Relaxed structures from a DFT study of CH3CHCHC adsorbed on Ru/Si-terminated CsCl-type RuSi(110)

They can include metastable forms and reference structures, such as a clean host or a free molecule. Learned potentials proposed many of the starting structures, and made any amorphous part.

A slab (C4H5Ru32Si32), relaxed in rev-vdW-DF2 with the first 32 atoms held:
73
Lattice="10.1525 0 0 -3.3842 9.5719 0 0 0 22.5" pbc="T T F"
Ru 0.846 1.196 6
Si 3.384 1.196 6
Ru 5.922 1.196 6
Si 8.46 1.196 6
Si 0 3.59 6
Ru 2.538 3.59 6
Si 5.076 3.59 6
Ru 7.614 3.59 6
Ru -0.846 5.982 6
Si 1.692 5.982 6
Ru 4.23 5.982 6
Si 6.768 5.982 6
Si -1.692 8.375 6
Ru 0.846 8.375 6
Si 3.384 8.375 6
Ru 5.922 8.375 6
Si 0 0 8.072
Ru 2.538 0 8.072
Si 5.076 0 8.072
Ru 7.614 0 8.072
Ru -0.846 2.393 8.072
Si 1.692 2.393 8.072
Ru 4.23 2.393 8.072
Si 6.768 2.393 8.072
Si -1.692 4.786 8.072
Ru 0.846 4.786 8.072
Si 3.384 4.786 8.072
Ru 5.922 4.786 8.072
Ru -2.538 7.179 8.072
Si 0 7.179 8.072
Ru 2.538 7.179 8.072
Si 5.076 7.179 8.072
Ru 0.821 1.203 10.113
Ru 5.929 1.209 10.088
Ru 2.549 3.575 10.087
Ru 4.214 5.993 10.07
Ru 0.848 8.363 10.073
Ru 5.896 8.391 10.075
Si 3.406 1.187 10.18
Si 8.461 1.196 10.202
Si 0.017 3.593 10.2
Si 5.068 3.59 10.166
Ru 7.668 3.572 10.177
Ru -0.849 5.958 10.159
Si 1.7 5.987 10.153
Si 6.728 6.009 10.168
Si -1.687 8.381 10.151
Si 3.379 8.374 10.173
Ru 7.587 0 12.123
Ru 4.271 2.387 12.136
Ru 5.834 4.793 12.104
Ru 2.512 7.156 12.115
Ru 7.568 7.28 12.101
Ru -0.825 9.531 12.106
Si 1.816 2.325 12.179
Si 6.792 2.4 12.219
Ru 0.948 4.699 12.187
Si 5.052 7.178 12.246
Si 1.681 9.549 12.242
Si 0.016 0.003 12.267
Ru -0.715 2.324 12.291
Si 8.21 5.02 12.29
Si -0.017 7.133 12.276
Si 3.366 4.766 12.387
C -0.686 4.208 13.347
C -1.011 3.214 14.316
C -0.122 2.164 14.616
H 0.95 2.387 14.586
H 8.124 3.174 14.73
H 0.05 0.1 15.234
H 8.562 0.778 15.398
C 9.634 1.008 15.484
H -0.295 1.249 16.537

A slab (C4H5Ru32Si32), relaxed in rev-vdW-DF2 with the first 32 atoms held:
73
Lattice="10.1525 0 0 -3.3842 9.5719 0 0 0 22.5" pbc="T T F"
Ru 0.846 1.196 6
Si 3.384 1.196 6
Ru 5.922 1.196 6
Si 8.46 1.196 6
Si 0 3.59 6
Ru 2.538 3.59 6
Si 5.076 3.59 6
Ru 7.614 3.59 6
Ru -0.846 5.982 6
Si 1.692 5.982 6
Ru 4.23 5.982 6
Si 6.768 5.982 6
Si -1.692 8.375 6
Ru 0.846 8.375 6
Si 3.384 8.375 6
Ru 5.922 8.375 6
Si 0 0 8.072
Ru 2.538 0 8.072
Si 5.076 0 8.072
Ru 7.614 0 8.072
Ru -0.846 2.393 8.072
Si 1.692 2.393 8.072
Ru 4.23 2.393 8.072
Si 6.768 2.393 8.072
Si -1.692 4.786 8.072
Ru 0.846 4.786 8.072
Si 3.384 4.786 8.072
Ru 5.922 4.786 8.072
Ru -2.538 7.179 8.072
Si 0 7.179 8.072
Ru 2.538 7.179 8.072
Si 5.076 7.179 8.072
Ru 0.818 1.211 10.076
Ru 5.924 1.183 10.073
Ru 2.511 3.594 10.113
Ru 7.621 3.6 10.087
Ru 4.236 5.971 10.088
Ru 5.904 8.384 10.072
Si 3.388 1.204 10.151
Si 8.455 1.196 10.173
Si 0.004 3.589 10.206
Si 5.099 3.581 10.178
Ru -0.789 5.963 10.176
Si 1.711 5.986 10.205
Si 6.761 5.985 10.162
Si -1.731 8.404 10.168
Ru 0.844 8.35 10.161
Si 3.392 8.38 10.156
Ru 2.497 0.107 12.101
Ru 4.253 2.352 12.105
Ru 9.277 2.396 12.124
Ru 5.959 4.789 12.129
Ru 7.535 7.186 12.101
Ru 4.205 9.551 12.115
Si 10.133 -0.001 12.239
Si 6.756 2.375 12.242
Si 3.502 4.716 12.164
Si -1.674 4.791 12.208
Ru 2.636 7.093 12.197
Si 1.715 2.396 12.301
Ru 0.986 4.705 12.306
Si -0.237 7.423 12.287
Si 1.679 9.532 12.274
Si 5.062 7.166 12.378
C 1.002 6.602 13.368
C 0.573 5.6 14.285
C 1.381 4.491 14.649
H -0.485 5.587 14.587
H 3.405 3.727 14.926
H 3.287 5.513 14.862
H 0.816 3.645 15.063
C 2.78 4.595 15.188
H 2.709 4.618 16.29

A slab (C4H5Ru32Si32), relaxed in rev-vdW-DF2 with the first 32 atoms held:
73
Lattice="10.1525 0 0 -3.3842 9.5719 0 0 0 22.5" pbc="T T F"
Ru 0.846 1.196 6
Si 3.384 1.196 6
Ru 5.922 1.196 6
Si 8.46 1.196 6
Si 0 3.59 6
Ru 2.538 3.59 6
Si 5.076 3.59 6
Ru 7.614 3.59 6
Ru -0.846 5.982 6
Si 1.692 5.982 6
Ru 4.23 5.982 6
Si 6.768 5.982 6
Si -1.692 8.375 6
Ru 0.846 8.375 6
Si 3.384 8.375 6
Ru 5.922 8.375 6
Si 0 0 8.072
Ru 2.538 0 8.072
Si 5.076 0 8.072
Ru 7.614 0 8.072
Ru -0.846 2.393 8.072
Si 1.692 2.393 8.072
Ru 4.23 2.393 8.072
Si 6.768 2.393 8.072
Si -1.692 4.786 8.072
Ru 0.846 4.786 8.072
Si 3.384 4.786 8.072
Ru 5.922 4.786 8.072
Ru -2.538 7.179 8.072
Si 0 7.179 8.072
Ru 2.538 7.179 8.072
Si 5.076 7.179 8.072
Ru 0.876 1.165 10.136
Ru 2.515 3.587 10.086
Si 5.094 3.612 10.13
Ru 7.609 3.586 10.075
Ru -0.836 5.986 10.082
Ru 4.24 5.974 10.074
Ru 5.94 8.364 10.084
Si 3.392 1.216 10.178
Ru 5.898 1.183 10.155
Si 8.461 1.198 10.163
Si -0.011 3.602 10.183
Si 1.701 5.967 10.164
Si 6.774 5.985 10.171
Si -1.694 8.377 10.182
Ru 0.813 8.422 10.173
Si 3.416 8.357 10.172
Ru 9.255 2.403 12.116
Ru 4.14 2.494 12.142
Ru 0.828 4.813 12.138
Ru 5.919 4.774 12.108
Ru 2.564 7.11 12.108
Ru -2.511 7.177 12.108
Ru 4.304 9.562 12.115
Si 1.577 2.468 12.211
Si 0.01 7.18 12.176
Si 5.088 7.169 12.25
Si 10.133 0.025 12.312
Ru 2.439 0.104 12.339
Si 6.728 2.367 12.253
Si 8.445 4.782 12.252
Si 3.375 4.786 12.377
Si 1.934 9.406 12.359
C 4.188 0.872 13.367
C 3.188 0.674 14.371
H 0.007 8.126 14.532
C -0.691 8.963 14.644
H 2.717 1.548 14.838
H -2.421 7.816 15.226
C -1.869 8.717 15.534
H -2.568 9.566 15.534
H -1.522 8.545 16.568

A slab (C4H5Ru32Si32), relaxed in rev-vdW-DF2 with the first 32 atoms held:
73
Lattice="10.1525 0 0 -3.3842 9.5719 0 0 0 22.5" pbc="T T F"
Ru 0.846 1.196 6
Si 3.384 1.196 6
Ru 5.922 1.196 6
Si 8.46 1.196 6
Si 0 3.59 6
Ru 2.538 3.59 6
Si 5.076 3.59 6
Ru 7.614 3.59 6
Ru -0.846 5.982 6
Si 1.692 5.982 6
Ru 4.23 5.982 6
Si 6.768 5.982 6
Si -1.692 8.375 6
Ru 0.846 8.375 6
Si 3.384 8.375 6
Ru 5.922 8.375 6
Si 0 0 8.072
Ru 2.538 0 8.072
Si 5.076 0 8.072
Ru 7.614 0 8.072
Ru -0.846 2.393 8.072
Si 1.692 2.393 8.072
Ru 4.23 2.393 8.072
Si 6.768 2.393 8.072
Si -1.692 4.786 8.072
Ru 0.846 4.786 8.072
Si 3.384 4.786 8.072
Ru 5.922 4.786 8.072
Ru -2.538 7.179 8.072
Si 0 7.179 8.072
Ru 2.538 7.179 8.072
Si 5.076 7.179 8.072
Ru 5.945 1.226 10.044
Ru 0.838 1.219 10.076
Ru 2.55 3.583 10.1
Ru 7.643 3.619 10.085
Ru 4.247 5.983 10.069
Ru 5.905 8.407 10.072
Si 3.397 1.175 10.179
Si 8.454 1.204 10.175
Si -0.007 3.581 10.167
Si 5.084 3.574 10.172
Si 1.692 5.948 10.177
Ru -0.813 5.999 10.157
Si 6.745 5.966 10.153
Si -1.733 8.398 10.16
Ru 0.859 8.375 10.157
Si 3.375 8.39 10.175
Ru 7.56 0.011 12.112
Ru 2.446 0.059 12.12
Ru 4.265 2.314 12.127
Ru -0.846 2.409 12.122
Ru 5.939 4.748 12.122
Ru 2.65 7.057 12.127
Ru 7.49 7.157 12.093
Ru 0.955 4.734 12.209
Si 3.473 4.667 12.242
Si -0.294 7.3 12.224
Si 6.695 9.546 12.243
Si 1.697 2.427 12.313
Si 6.755 2.361 12.25
Si -1.666 4.801 12.272
Si 5.051 7.141 12.321
Si 1.615 9.448 12.617
C 0.946 6.506 13.324
C 1.777 7.237 14.196
C 1.508 8.71 14.478
H 2.454 6.719 14.89
H 0.505 8.863 14.912
H 3.568 9.283 14.902
C 2.563 9.367 15.357
H 5.739 0.866 15.502
H 2.602 8.89 16.351

A slab (C4H5Ru32Si32), relaxed in rev-vdW-DF2 with the first 32 atoms held:
73
Lattice="10.1525 0 0 -3.3842 9.5719 0 0 0 22.5" pbc="T T F"
Ru 0.846 1.196 6
Si 3.384 1.196 6
Ru 5.922 1.196 6
Si 8.46 1.196 6
Si 0 3.59 6
Ru 2.538 3.59 6
Si 5.076 3.59 6
Ru 7.614 3.59 6
Ru -0.846 5.982 6
Si 1.692 5.982 6
Ru 4.23 5.982 6
Si 6.768 5.982 6
Si -1.692 8.375 6
Ru 0.846 8.375 6
Si 3.384 8.375 6
Ru 5.922 8.375 6
Si 0 0 8.072
Ru 2.538 0 8.072
Si 5.076 0 8.072
Ru 7.614 0 8.072
Ru -0.846 2.393 8.072
Si 1.692 2.393 8.072
Ru 4.23 2.393 8.072
Si 6.768 2.393 8.072
Si -1.692 4.786 8.072
Ru 0.846 4.786 8.072
Si 3.384 4.786 8.072
Ru 5.922 4.786 8.072
Ru -2.538 7.179 8.072
Si 0 7.179 8.072
Ru 2.538 7.179 8.072
Si 5.076 7.179 8.072
Ru 0.847 1.202 10.096
Ru 5.929 1.196 10.08
Ru 2.5 3.622 10.121
Ru 7.614 3.608 10.079
Ru -0.795 5.953 10.145
Ru 4.224 5.985 10.098
Ru 0.836 8.379 10.076
Ru 5.938 8.368 10.095
Si 3.397 1.194 10.171
Si 8.447 1.184 10.174
Si -0.017 3.573 10.189
Si 5.076 3.582 10.169
Si 1.709 5.996 10.187
Si 6.759 5.986 10.19
Si -1.7 8.382 10.185
Si 3.384 8.381 10.17
Ru 2.546 0.023 12.123
Ru 4.246 2.388 12.109
Ru 9.253 2.375 12.108
Ru 5.894 4.764 12.119
Ru 2.515 7.213 12.113
Ru 7.591 7.197 12.131
Ru 4.233 9.541 12.121
Si 1.722 2.372 12.202
Si 0.021 7.309 12.206
Si 5.105 0.044 12.34
Si 6.737 2.332 12.322
Ru 0.914 4.695 12.283
Si 8.325 4.686 12.268
Si 3.386 4.786 12.285
Si 5.081 7.169 12.277
Si 6.761 9.554 12.278
C -0.726 5.859 13.272
C 0.228 5.451 14.272
H -0.307 3.37 14.409
C 0.509 4.098 14.545
H 0.882 6.212 14.72
H 2.028 2.712 15.215
C 1.596 3.686 15.491
H 2.412 4.423 15.516
H 1.184 3.583 16.509
